Relaxed point defects in TaW3 (Immm)

Each is one defect in a periodic cell, named by the atoms that it adds and removes. Nearby atoms may have rearranged, and its site needn't be the most stable one. Unless it was free, the lattice is the bulk crystal's, which may come from another functional.

One interstitial Ni atom (NiTa16W48), relaxed in r2SCAN with the lattice free:
65
Lattice="6.4533 9.0659 -0.0464 6.4533 -9.0658 0.0464 -6.4533 0.0465 -9.0865" pbc="T T T"
W -1.612 2.319 -9.082
W 1.606 2.324 -9.084
W 4.841 2.313 -9.086
Ta -0.003 4.611 -9.065
Ta 3.232 4.578 -9.093
W 1.623 -6.742 -9.037
Ta -0.003 -4.488 -9.047
Ta 3.232 -4.455 -9.018
Ni 4.841 -2.809 -7.34
W -3.161 -2.238 -6.831
W -0.063 -2.238 -6.831
W 2.862 -2.135 -6.756
W -1.612 0.026 -6.773
W 4.841 0.013 -6.796
W 1.561 0.08 -6.773
W -3.257 2.241 -6.826
W 0.033 2.241 -6.826
W 3.238 2.288 -6.843
W 6.444 2.288 -6.843
W 1.659 4.55 -6.773
W 4.841 4.552 -6.795
W 0.367 6.93 -6.802
W 1.668 -8.986 -6.727
W 1.571 -4.515 -6.727
W -1.612 4.219 -6.625
Ta 4.841 -2.28 -4.563
Ta 4.841 6.819 -4.569
W 3.199 -4.545 -4.471
Ta 1.564 -2.245 -4.471
W -0.002 0.025 -4.521
W 3.232 0.013 -4.534
W 6.45 0.013 -4.534
W 9.684 0.025 -4.521
Ta 1.633 2.28 -4.521
Ta 4.841 2.273 -4.541
Ta 8.049 2.28 -4.521
W 0.031 4.521 -4.518
W 3.245 4.538 -4.545
W 6.437 4.538 -4.545
Ta 1.665 6.821 -4.518
Ta 4.841 -6.82 -4.439
W 4.841 -4.526 -2.263
W 0.034 -2.244 -2.28
W 9.648 -2.244 -2.28
W 1.632 0.027 -2.295
W 4.841 0.004 -2.312
W 8.05 0.027 -2.295
W -1.612 0.057 -2.319
W 1.622 4.542 -2.298
W 4.841 4.538 -2.305
W 8.06 4.542 -2.298
W 6.466 -6.78 -2.177
W 3.24 -2.26 -2.23
W 6.442 -2.26 -2.23
W 3.238 2.287 -2.228
W 6.444 2.287 -2.228
W 9.67 2.286 -2.224
W 4.841 6.939 -0.366
W 4.841 -2.272 0.006
W 1.665 -2.247 -0.001
W 8.017 -2.247 -0.001
Ta 0.028 0.027 -0.017
Ta 3.246 0.004 -0.006
Ta 6.437 0.004 -0.006
Ta 9.654 0.027 -0.017
